Relaxed crystal structures

AgTiNbO5 (I4/mmm), relaxed in r2SCAN:
{"group": "I4/mmm", "cell": {"a": 5.244, "c": 16.554}, "sites": [["Ag", "4c", 0, 0.5, 0], ["Ti", "4e", 0, 0, 0.1363], ["Nb", "4e", 0, 0, 0.3596], ["O", "4e", 0, 0, 0.2475], ["O", "16m", 0.2491, 0.2491, 0.1072]]}

AgTiNbO5 (Cm), relaxed in r2SCAN:
{"group": "Cm", "cell": {"a": 12.708, "b": 3.836, "c": 3.995, "beta": 90.27}, "sites": [["Ag", "2a", 0, 0.5, 0.53], ["O", "2a", 0.0224, 0, 0.9769], ["Nb", "2a", 0.172, 0, 0.0363], ["O", "2a", 0.1649, 0, 0.4905], ["O", "2a", 0.206, 0.5, 0.991], ["Ti", "2a", 0.3714, 0.5, 0.0421], ["O", "2a", 0.3378, 0, 0.9924], ["O", "2a", 0.3807, 0.5, 0.4779]]}

AgTiNbO5 (Pnma), relaxed in r2SCAN:
{"group": "Pnma", "cell": {"a": 6.51, "b": 3.753, "c": 17.575}, "sites": [["Ag", "4c", 1.1061, 0.75, 0.2091], ["Nb", "4c", 0.7103, 0.25, 0.113], ["Ti", "4c", 0.1738, 0.25, 0.0386], ["O", "4c", 0.8585, 0.25, 0.9902], ["O", "4c", 0.2589, 0.25, 0.9176], ["O", "4c", 0.0289, 0.25, 0.1277], ["O", "4c", 0.6644, 0.25, 0.2133], ["O", "4c", 0.4322, 0.25, 0.0745]]}

AgTiNbO5 (Cm), relaxed in r2SCAN:
{"group": "Cm", "cell": {"a": 17.824, "b": 3.792, "c": 9.174, "beta": 101.55}, "sites": [["Ag", "2a", 0.3686, 0, 0.0179], ["Ag", "2a", 0.7109, 0, 1.0652], ["Ag", "2a", 0.027, 0.5, 0.5584], ["Nb", "2a", 0.0793, 0, 0.2428], ["Ti", "2a", 0.9888, 0, 0.8317], ["Ti", "2a", 0.2438, 0, 0.4161], ["Ti", "2a", 0.8286, 0, 0.6772], ["Nb", "2a", 0.3874, 0.5, 0.3586], ["Nb", "2a", 0.6834, 0.5, 0.7291], ["O", "2a", 0.0784, 0.5, 0.2778], ["O", "2a", 0.9922, 0.5, 0.8206], ["O", "2a", 0.156, 0, 0.481], ["O", "2a", 0.9175, 0, 0.6094], ["O", "2a", 0.1882, 0, 0.2216], ["O", "2a", 0.8825, 0, 0.8649], ["O", "2a", 0.2111, 0.5, 0.7051], ["O", "2a", 0.8609, 0.5, 0.382], ["O", "2a", 0.2755, 0.5, 0.4352], ["O", "2a", 0.7966, 0.5, 0.6486], ["O", "2a", 0.3516, 0.5, 0.1608], ["O", "2a", 0.7235, 0.5, 0.9264], ["O", "2a", 0.4931, 0.5, 0.3648], ["O", "2a", 0.5791, 0.5, 0.7271], ["O", "2a", 0.033, 0, 0.0453]]}

AgTiNbO5 (P21/c), relaxed in r2SCAN:
{"group": "P2_1/c", "cell": {"a": 3.773, "b": 6.504, "c": 18.015, "beta": 96.97}, "sites": [["Ag", "4e", 0.019, 0.1078, 0.2902], ["Ti", "4e", 0.2709, 0.6745, 0.0373], ["Nb", "4e", 0.3182, 0.2109, 0.1104], ["O", "4e", 0.7979, 0.2407, 0.0808], ["O", "4e", 0.7543, 0.6417, 0.0093], ["O", "4e", 0.2903, 0.933, 0.0721], ["O", "4e", 0.3203, 0.5294, 0.1252], ["O", "4e", 0.3727, 0.1634, 0.2088]]}

AgTiNbO5 (P21/c), relaxed in r2SCAN:
{"group": "P2_1/c", "cell": {"a": 3.778, "b": 6.597, "c": 17.776, "beta": 97.55}, "sites": [["Ag", "4e", -0.0278, 0.1145, 0.2788], ["Nb", "4e", 0.2719, 0.7059, 0.0359], ["Ti", "4e", 0.3244, 0.241, 0.1155], ["O", "4e", 0.8017, 0.2518, 0.082], ["O", "4e", 0.756, 0.6461, 0.0109], ["O", "4e", 0.295, 0.9576, 0.0728], ["O", "4e", 0.3255, 0.5437, 0.1243], ["O", "4e", 0.3816, 0.185, 0.2102]]}

AgTiNbO5 (P-1), relaxed in r2SCAN:
{"group": "P-1", "cell": {"a": 3.772, "b": 6.501, "c": 8.983, "alpha": 94.8, "beta": 96.55, "gamma": 90.27}, "sites": [["Ag", "2i", 0.0184, 0.3131, 0.0866], ["Ti", "2i", 0.2717, 0.6839, 0.5739], ["Nb", "2i", 0.3103, 0.2373, 0.7233], ["O", "2i", 0.2072, 0.741, 0.3374], ["O", "2i", 0.2444, 0.3561, 0.4817], ["O", "2i", 0.2885, 0.9498, 0.646], ["O", "2i", 0.3198, 0.5596, 0.7513], ["O", "2i", 0.3553, 0.2129, 0.9207]]}

AgTiNbO5 (C2/m), relaxed in r2SCAN:
{"group": "C2/m", "cell": {"a": 10.281, "b": 3.789, "c": 11.253, "beta": 96.81}, "sites": [["Ag", "4i", 0.1201, 0, 0.439], ["Nb", "4i", 0.8224, 0, 0.2276], ["Ti", "4i", 0.0876, 0, 0.1117], ["O", "4i", 0.6319, 0, 0.131], ["O", "4i", 1.0099, 0, 0.2654], ["O", "4i", 0.2803, 0, 0.193], ["O", "4i", 0.9042, 0, 0.056], ["O", "4i", 0.7873, 0, 0.3812]]}

AgTiNbO5 (C2/m), relaxed in r2SCAN:
{"group": "C2/m", "cell": {"a": 9.45, "b": 8.689, "c": 10.916, "beta": 103.93}, "sites": [["Ag", "8j", 0.652, 0.1665, 0.5702], ["Nb", "4i", 0.2038, 0, 0.0644], ["Nb", "4i", 0.7551, 0, 0.2977], ["Ti", "8j", 0.9804, 0.1947, 0.1761], ["O", "4g", 0, 0.1523, 0], ["O", "4i", 0.1112, 0, 0.2079], ["O", "4i", 0.8266, 0, 0.1202], ["O", "8j", 0.9173, 0.1587, 0.3249], ["O", "4i", 0.7274, 0, 0.4606], ["O", "8j", 0.6209, 0.1646, 0.2311], ["O", "8j", 0.8264, 0.3359, 0.1099]]}

AgTiNbO5 (P-1), relaxed in r2SCAN:
{"group": "P-1", "cell": {"a": 6.325, "b": 6.484, "c": 10.887, "alpha": 100.7, "beta": 102.68, "gamma": 84.91}, "sites": [["Ag", "2i", 0.551, 0.8524, 0.6037], ["Ag", "2i", 0.7699, 0.4486, 0.5469], ["Ti", "2i", 0.197, 0.2103, 0.0649], ["Nb", "2i", 0.7768, 0.7662, 0.3065], ["Nb", "2i", 0.7908, 0.1778, 0.1763], ["Ti", "2i", 0.1803, 0.7734, 0.172], ["O", "2i", 0.8548, 0.1628, 0.0026], ["O", "2i", 0.1306, 0.116, 0.2091], ["O", "2i", 0.8365, 0.8317, 0.1219], ["O", "2i", 0.7697, 0.0838, 0.3336], ["O", "2i", 0.0998, 0.7716, 0.3314], ["O", "2i", 0.7531, 0.7261, 0.4655], ["O", "2i", 0.4709, 0.7925, 0.2326], ["O", "2i", 0.8006, 0.4637, 0.2372], ["O", "2i", 0.4928, 0.1614, 0.107], ["O", "2i", 0.1734, 0.4875, 0.1133]]}

AgTiNbO5 (C2/m), relaxed in r2SCAN:
{"group": "C2/m", "cell": {"a": 12.451, "b": 3.808, "c": 9.512, "beta": 97.08}, "sites": [["Ag", "4i", 0.1477, 0, 0.5043], ["Ti", "4i", 0.2413, 0, 0.1513], ["Nb", "4i", 0.9466, 0, 0.1562], ["O", "4i", 0.7732, 0, 0.1104], ["O", "4i", 0.4063, 0, 0.1325], ["O", "4i", 0.087, 0, 0.0945], ["O", "4i", 0.2478, 0, 0.3306], ["O", "4i", 0.9748, 0, 0.3428]]}

AgTiNbO5 (P21/c), relaxed in r2SCAN:
{"group": "P2_1/c", "cell": {"a": 3.785, "b": 22.589, "c": 5.456, "beta": 110.69}, "sites": [["Ag", "4e", 0.8733, 0.2197, 1.0818], ["Nb", "4e", 0.7917, 0.1135, 0.586], ["Ti", "4e", 0.0715, 0.0551, 0.1469], ["O", "4e", 0.6124, 0.0648, 0.2296], ["O", "4e", 0.971, 0.1317, 0.9523], ["O", "4e", 0.2554, 0.096, 0.5126], ["O", "4e", 0.9004, 0.0277, 0.7925], ["O", "4e", 0.7384, 0.1892, 0.4696]]}

AgTiNbO5 (P-1), relaxed in r2SCAN+rVV10:
{"group": "P-1", "cell": {"a": 3.767, "b": 6.467, "c": 8.788, "alpha": 93.68, "beta": 97.91, "gamma": 90.41}, "sites": [["Ag", "2i", 0.0171, 0.3101, 0.0893], ["Ti", "2i", 0.2766, 0.6835, 0.574], ["Nb", "2i", 0.3206, 0.2344, 0.7299], ["O", "2i", 0.1993, 0.7441, 0.3331], ["O", "2i", 0.2423, 0.3562, 0.4813], ["O", "2i", 0.2967, 0.9477, 0.649], ["O", "2i", 0.3365, 0.5549, 0.7566], ["O", "2i", 0.3746, 0.2041, 0.9319]]}

AgTiNbO5 (Cm), relaxed in r2SCAN+rVV10:
{"group": "Cm", "cell": {"a": 17.762, "b": 3.788, "c": 9.112, "beta": 101.61}, "sites": [["Ag", "2a", 0.3686, 0, 0.0179], ["Ag", "2a", 0.7091, 0, 0.0628], ["Ag", "2a", 0.0262, 0.5, 0.5561], ["Nb", "2a", 0.0782, 0, 0.2419], ["Ti", "2a", 0.9872, 0, 0.8292], ["Ti", "2a", 0.2428, 0, 0.4137], ["Ti", "2a", 0.8267, 0, 0.6764], ["Nb", "2a", 0.3861, 0.5, 0.3574], ["Nb", "2a", 0.682, 0.5, 0.7275], ["O", "2a", 0.0773, 0.5, 0.2773], ["O", "2a", 0.9905, 0.5, 0.8182], ["O", "2a", 0.1545, 0, 0.479], ["O", "2a", 0.916, 0, 0.6078], ["O", "2a", 0.1872, 0, 0.2183], ["O", "2a", 0.8807, 0, 0.8648], ["O", "2a", 0.2096, 0.5, 0.7032], ["O", "2a", 0.8595, 0.5, 0.3805], ["O", "2a", 0.2739, 0.5, 0.433], ["O", "2a", 0.7953, 0.5, 0.6475], ["O", "2a", 0.35, 0.5, 0.1581], ["O", "2a", 0.723, 0.5, 0.926], ["O", "2a", 0.4922, 0.5, 0.3646], ["O", "2a", 0.5774, 0.5, 0.7251], ["O", "2a", 0.0312, 0, 0.0435]]}

AgTiNbO5 (P-1), relaxed in r2SCAN:
{"group": "P-1", "cell": {"a": 3.775, "b": 5.494, "c": 10.761, "alpha": 100.23, "beta": 97.22, "gamma": 109.71}, "sites": [["Ag", "2i", 0.1454, 0.2853, 0.0524], ["Ti", "2i", -0.0005, 0.5833, 0.3792], ["Nb", "2i", 0.3561, 0.0341, 0.7456], ["O", "2i", 0.1309, 0.9097, 0.2929], ["O", "2i", 0.1419, 0.735, 0.5586], ["O", "2i", 0.194, 0.6943, 0.7876], ["O", "2i", 0.4722, 0.3456, 0.6435], ["O", "2i", 0.4841, 0.7676, 0.0897]]}

AgTiNbO5 (P-1), relaxed in r2SCAN+rVV10:
{"group": "P-1", "cell": {"a": 3.77, "b": 5.458, "c": 10.669, "alpha": 99.43, "beta": 98.28, "gamma": 109.92}, "sites": [["Ag", "2i", 0.1555, 0.2842, 0.054], ["Ti", "2i", 0.9938, 0.5858, 0.3785], ["Nb", "2i", 0.3677, 0.0312, 0.7482], ["O", "2i", 0.1216, 0.9135, 0.2912], ["O", "2i", 0.1446, 0.7364, 0.5593], ["O", "2i", 0.2092, 0.6886, 0.7907], ["O", "2i", 0.4798, 0.3446, 0.6443], ["O", "2i", 0.4634, 0.7682, 0.0861]]}
